Relaxed crystal structures

Ag4O3 (I41/amd), no spin, relaxed in r2SCAN:
{"group": "I4_1/amd", "origin": 2, "cell": {"a": 6.46, "c": 10.825}, "sites": [["Ag", "8c", 0, 0, 0], ["Ag", "8d", 0, 0, 0.5], ["O", "8e", 0, 0.25, 0.1195], ["O", "4b", 0, 0.25, 0.375]]}

Ag7O4 (R-3m), relaxed in r2SCAN:
{"group": "R-3m", "cell": {"a": 6.811, "c": 15.099}, "sites": [["Ag", "3b", 0, 0, 0.5], ["Ag", "9d", 0.5, 0, 0.5], ["Ag", "9e", 0.5, 0, 0], ["O", "6c", 0, 0, 0.13], ["O", "6c", 0, 0, 0.3651]]}

AgO (Pm-3n), relaxed in r2SCAN:
{"group": "Pm-3n", "cell": {"a": 5.925}, "sites": [["Ag", "2a", 0, 0, 0], ["Ag", "6c", 0.25, 0, 0.5], ["O", "8e", 0.25, 0.25, 0.25]]}

AgO (P42/m), relaxed in r2SCAN:
{"group": "P4_2/m", "cell": {"a": 6.028, "c": 5.957}, "sites": [["Ag", "2e", 0, 0, 0.25], ["Ag", "2c", 0, 0.5, 0], ["Ag", "4j", 0.4531, 0.25, 0], ["O", "8k", 0.1805, 0.322, 0.2312]]}

AgO (R-3), relaxed in r2SCAN:
{"group": "R-3", "cell": {"a": 8.402, "c": 10.25}, "sites": [["Ag", "3a", 0, 0, 0], ["Ag", "3b", 0, 0, 0.5], ["Ag", "18f", 0.0063, 0.253, 0.2436], ["O", "6c", 0, 0, 0.2167], ["O", "18f", 0.019, 0.5086, 0.2561]]}

Ag3O2 (Immm), relaxed in r2SCAN:
{"group": "Immm", "cell": {"a": 4.404, "b": 3.273, "c": 9.853}, "sites": [["Ag", "2a", 0, 0, 0], ["Ag", "4i", 0, 0, 0.3509], ["O", "4j", 0, 0.5, 0.1488]]}

Ag8O7 (I-4m2), relaxed in r2SCAN:
{"group": "I-4m2", "cell": {"a": 6.394, "c": 11.013}, "sites": [["Ag", "8i", 0.2408, 0, 0.1117], ["Ag", "8i", 0.2455, 0, 0.6293], ["O", "2b", 0, 0, 0.5], ["O", "2c", 0, 0.5, 0.25], ["O", "2d", 0, 0.5, 0.75], ["O", "4e", 0, 0, 0.2403], ["O", "4f", 0, 0.5, 1.0075]]}

AgO (P6222), no spin, relaxed in r2SCAN:
{"group": "P6_222", "cell": {"a": 3.254, "c": 8.479}, "sites": [["Ag", "3c", 0.5, 0, 0], ["O", "3b", 0, 0, 0.5]]}

Ag7O8 (Fm-3m), relaxed in r2SCAN:
{"group": "Fm-3m", "cell": {"a": 9.87}, "sites": [["Ag", "4a", 0, 0, 0], ["Ag", "24d", 0, 0.25, 0.25], ["O", "32f", 0.1404, 0.1404, 0.1404]]}
